Relaxed structures: Immm CsS(011) on Pna21 CdP2(110)

2 cells of CsS(011) on 1 of CdP2(110), with [100] along [001]; the film is strained by +0.8% and −1.9% in the plane and +0.8% along its normal. The learned potential PET-MAD placed the film on the substrate, for up to three pairs of terminations. DFT then relaxed up to 6 Å on each side of the interface, with the rest of the substrate held and the rest of the film rigid, and the same atoms of each slab alone.

The interface (16 Cd, 16 Cs, 32 P and 16 S atoms), relaxed in r2SCAN+rVV10:
80
Lattice="5.1701 0 0 0 11.2949 0 0 0 51.84" pbc="T T F"
Cd 5.105 5.993 6.638
P 3.221 9.581 6.598
P 0.976 3.794 6.663
P 4.309 2.544 6.872
Cd 4.967 0.154 7.122
P 4.224 8.005 7.672
P 1.794 10.247 8.172
P 1.817 4.218 8.658
P 3.459 2.763 8.853
P 0.753 8.547 8.995
Cd 2.494 6.636 9.096
Cd 2.604 0.572 9.972
Cd 0.042 3.711 10.477
Cd 0.003 8.829 11.438
P 3.357 6.992 11.501
P 0.772 1.453 11.56
P 4.375 11.218 11.761
P 4.375 5.267 12.319
P 1.79 7.653 12.896
P 1.79 1.702 13.453
P 3.357 0.171 13.654
P 0.772 5.928 13.714
Cd 2.588 4.091 13.777
Cd 2.588 9.221 14.727
Cd 0.003 1.115 15.232
P 3.357 4.408 16.245
Cd 0.003 6.245 16.182
P 0.772 10.164 16.305
P 4.375 8.634 16.506
P 4.375 2.683 17.063
P 1.79 5.069 17.64
P 1.79 10.413 18.198
P 3.357 8.882 18.398
Cd 2.588 1.507 18.521
P 0.772 3.344 18.458
Cd 2.646 6.615 19.47
Cd 5.168 9.809 19.993
Cd 5.102 3.623 20.876
P 3.318 1.78 21.005
P 0.852 7.579 21.033
P 4.444 6.047 21.26
P 4.35 0.072 21.873
P 1.692 2.417 22.361
P 1.837 7.814 22.947
P 3.51 6.413 23.201
Cd 2.438 10.246 23.202
P 0.651 0.815 23.362
Cd 1.84 4.621 23.578
Cs 3.587 2.45 25.52
Cs 0.003 8.406 25.669
S 0.832 4.962 25.981
S 2.625 10.581 26.133
S 0.965 3.538 27.531
S 2.646 9.222 27.746
Cs 3.416 5.826 28.102
Cs 0.131 0.191 28.216
Cs 0.598 3.686 31.097
Cs 3.183 9.334 31.097
S 0.6 0.31 31.717
S 3.185 5.957 31.717
S 3.185 4.485 33.231
S 0.6 10.132 33.231
Cs 3.186 1.111 33.85
Cs 0.601 6.758 33.85
Cs 3.183 4.759 36.797
Cs 0.598 10.406 36.797
S 3.185 1.383 37.417
S 0.6 7.03 37.417
S 0.6 5.558 38.931
S 3.185 11.205 38.931
Cs 0.601 2.184 39.55
Cs 3.186 7.831 39.55
Cs 3.174 0.165 42.502
Cs 0.589 5.812 42.502
S 0.585 2.403 43.063
S 3.17 8.05 43.063
S 0.588 1.034 44.676
S 3.173 6.682 44.676
Cs 3.176 3.233 45.233
Cs 0.591 8.88 45.233

The strained slab of Immm CsS(011) alone (16 Cs and 16 S atoms), relaxed in r2SCAN+rVV10:
32
Lattice="5.1701 0 0 0 11.2949 0 0 0 33.6" pbc="T T F"
Cs 3.182 2.652 6.91
Cs 0.62 8.302 6.913
S 0.596 4.865 7.442
S 3.206 10.514 7.447
S 0.596 3.479 9.038
S 3.206 9.127 9.042
Cs 0.62 0.074 9.632
Cs 3.182 5.721 9.625
Cs 0.593 3.671 12.567
Cs 3.178 9.319 12.567
S 0.594 0.295 13.187
S 3.179 5.942 13.187
S 3.18 4.47 14.701
S 0.595 10.117 14.701
Cs 3.181 1.096 15.32
Cs 0.596 6.743 15.32
Cs 3.178 4.744 18.267
Cs 0.593 10.391 18.267
S 3.179 1.367 18.887
S 0.594 7.015 18.887
S 0.595 5.543 20.401
S 3.18 11.19 20.401
Cs 0.596 2.168 21.02
Cs 3.181 7.816 21.02
Cs 3.169 0.149 23.971
Cs 0.584 5.797 23.971
S 0.58 2.388 24.533
S 3.165 8.035 24.533
S 0.583 1.019 26.145
S 3.168 6.667 26.145
Cs 3.171 3.218 26.703
Cs 0.586 8.865 26.703
